Relaxed structures: Ti4VBi2

Films of Ti4VBi2 were cut with (100) or (101) faces. Each has the bulk's composition, and bare surfaces. Indices refer to the conventional cell of the ordered crystal (I4/mcm). The in-plane lattice was held at the bulk's, and all atoms relaxed.

Ti4VBi2 (I4/mcm), relaxed in r2SCAN:
{"group": "I4/mcm", "cell": {"a": 10.557, "c": 5.153}, "sites": [["Bi", "8h", 0.1416, 0.3584, 0.5], ["Ti", "16k", 0.0801, 0.195, 0], ["V", "4a", 0, 0, 0.25]]}

The (100) surface of Ti4VBi2 (I4/mcm), 10.4 Å film, relaxed in PBEsol:
28
Lattice="5.0579 0 0 0 10.4354 0 0 0 22.3318" pbc="T T F"
Ti 0 4.225 6.74
Ti 2.529 6.211 6.74
Bi 0 1.471 6.91
Bi 2.529 8.964 6.91
Ti 2.529 3.003 7.745
Ti 0 7.433 7.745
V 1.264 5.218 8.545
V 3.793 5.218 8.545
Ti 0 3.098 9.423
Ti 2.529 7.337 9.423
Bi 2.529 1.371 10.018
Bi 0 9.065 10.018
Ti 2.529 4.324 10.548
Ti 0 6.111 10.548
Ti 0 0.894 11.784
Ti 2.529 9.542 11.784
Bi 0 3.847 12.314
Bi 2.529 6.588 12.314
Ti 2.529 2.12 12.909
Ti 0 8.316 12.909
V 1.264 0 13.786
V 3.793 0 13.786
Ti 0 2.215 14.587
Ti 2.529 8.221 14.587
Bi 2.529 3.747 15.422
Bi 0 6.689 15.422
Ti 2.529 0.993 15.592
Ti 0 9.442 15.592

The (100) surface of Ti4VBi2 (I4/mcm), 10.4 Å film, relaxed in r2SCAN:
28
Lattice="5.1529 0 0 0 10.5566 0 0 0 22.3318" pbc="T T F"
Ti 0 4.293 6.693
Ti 2.576 6.264 6.693
Bi 0 1.561 6.818
Bi 2.576 8.996 6.818
Ti 2.576 3.074 7.725
Ti 0 7.483 7.725
V 1.288 5.278 8.521
V 3.865 5.278 8.521
Ti 0 3.172 9.386
Ti 2.576 7.385 9.386
Bi 2.576 1.436 10.023
Bi 0 9.121 10.023
Ti 2.576 4.404 10.544
Ti 0 6.152 10.544
Ti 0 0.874 11.788
Ti 2.576 9.683 11.788
Bi 0 3.842 12.309
Bi 2.576 6.714 12.309
Ti 2.576 2.107 12.946
Ti 0 8.45 12.946
V 1.288 0 13.81
V 3.865 0 13.81
Ti 0 2.205 14.606
Ti 2.576 8.352 14.606
Bi 2.576 3.718 15.514
Bi 0 6.839 15.514
Ti 2.576 0.985 15.638
Ti 0 9.571 15.638

The (101) surface of Ti4VBi2 (I4/mcm), 11.4 Å film, spin-polarized, relaxed in PBEsol:
35
Lattice="7.8003 -0.0003 0 -0.8196 7.7571 0 0 0 23.6247" pbc="T T F"
Bi 3.488 1.722 6.722
Ti 6.36 5.768 6.874
V 7.545 0.256 7.111
Ti 1.246 7.056 7.37
Ti 6.103 2.663 7.618
Bi 0.792 4.289 7.678
Ti 4.377 7.544 8.075
Ti 1.099 1.628 8.679
Bi 4.52 4.846 8.981
Ti 7.008 6.603 9.347
V 6.615 1.11 9.527
Ti 4.243 2.054 9.744
Bi 1.864 7.31 10.155
Ti 6.933 3.507 10.265
Ti 4.598 7.196 11.072
Bi 1.819 3.384 11.257
Ti 0.313 0.846 11.609
V 5.763 1.856 11.812
Ti 4.512 4.087 12.016
Bi 6.878 5.851 12.368
Ti 3.396 1.258 12.553
Ti 7.283 3.193 13.359
Bi 2.977 6.308 13.47
Ti 6.12 0.365 13.88
V 4.933 2.624 14.098
Ti 2.553 3.593 14.277
Bi 1.067 0.934 14.644
Ti 5.207 4.95 14.946
Ti 3.765 1.075 15.55
Bi 0.085 4.925 15.947
Ti 6.531 2.278 16.006
Ti 2.789 5.667 16.254
V 3.986 3.459 16.514
Ti 1.791 2.86 16.75
Bi 5.05 7.336 16.902
